Relaxed structures from a DFT study of a free-standing (111) film of 2 cation layers cut from cubic P-43m ZrO2; bare

They can include metastable forms, forms that only their symmetry keeps from distorting, and reference structures, such as a clean host or a free molecule. Many lattices were held, and may come from another functional. Learned potentials proposed many of the starting structures, and made any amorphous part.

A film (16 O and 8 Zr atoms), relaxed in r2SCAN+rVV10:
24
Lattice="7.2178 0 0 3.6089 6.2508 0 0 0 18.5" pbc="T T F"
O 5.477 1.096 6.985
O 3.674 4.22 6.984
O 1.695 1 7.11
O 7.108 4.125 7.11
Zr 7.156 2.069 7.772
Zr 5.352 5.195 7.773
Zr 3.609 2.109 7.876
Zr 9.021 5.234 7.876
O 3.688 0.069 8.501
O 1.884 3.196 8.501
O 5.294 3.074 8.652
O 10.707 6.198 8.651
O 7.278 2.134 9.848
O 5.473 5.26 9.849
O 3.464 2.023 9.999
O 8.878 5.149 10
Zr 8.953 3.113 10.625
Zr 7.149 6.239 10.625
Zr 7.217 0.016 10.727
Zr 5.412 3.141 10.728
O 5.46 1.09 11.391
O 3.656 4.214 11.391
O 1.681 0.985 11.516
O 7.095 4.109 11.515

A film (16 O and 8 Zr atoms), relaxed in r2SCAN+rVV10 with its symmetry held:
24
Lattice="7.2178 0 0 3.6089 6.2508 0 0 0 18.5" pbc="T T F"
O 1.71 0.987 6.998
O 5.508 0.987 6.998
O 3.609 4.276 6.998
O 7.218 4.167 7.112
Zr 7.218 2.048 7.777
Zr 5.383 5.227 7.777
Zr 9.053 5.227 7.777
Zr 3.609 2.084 7.879
O 3.609 0.098 8.515
O 1.89 3.076 8.515
O 5.328 3.076 8.515
O 0 0 8.652
O 7.218 2.195 9.861
O 5.51 5.153 9.861
O 8.926 5.153 9.861
O 3.609 2.084 10.01
Zr 5.441 3.141 10.624
Zr 8.995 3.141 10.624
Zr 7.218 6.219 10.624
Zr 0 0 10.711
O 1.737 1.003 11.392
O 5.481 1.003 11.392
O 3.609 4.245 11.392
O 7.218 4.167 11.502

A film (16 O and 8 Zr atoms), relaxed in r2SCAN+rVV10:
24
Lattice="7.2178 0 0 3.6089 6.2508 0 0 0 18.6" pbc="T T F"
O 3.592 4.264 7.021
O 1.691 1.04 7.087
O 5.518 1.025 7.112
O 7.232 4.122 7.174
Zr 7.222 2.073 7.811
Zr 3.605 2.098 7.941
Zr 5.365 5.219 7.881
Zr 9.066 5.209 7.864
O 3.585 0.075 8.526
O 1.927 3.128 8.636
O 5.286 3.149 8.61
O 3.622 6.175 8.724
O 7.203 2.157 9.874
O 5.544 5.186 9.986
O 8.894 5.208 9.96
O 3.631 2.017 10.07
Zr 5.464 3.12 10.717
Zr 8.975 3.129 10.734
Zr 7.22 6.249 10.653
Zr 7.212 0.012 10.786
O 3.594 4.218 11.423
O 5.522 1.044 11.508
O 1.702 1.058 11.484
O 7.233 4.064 11.579
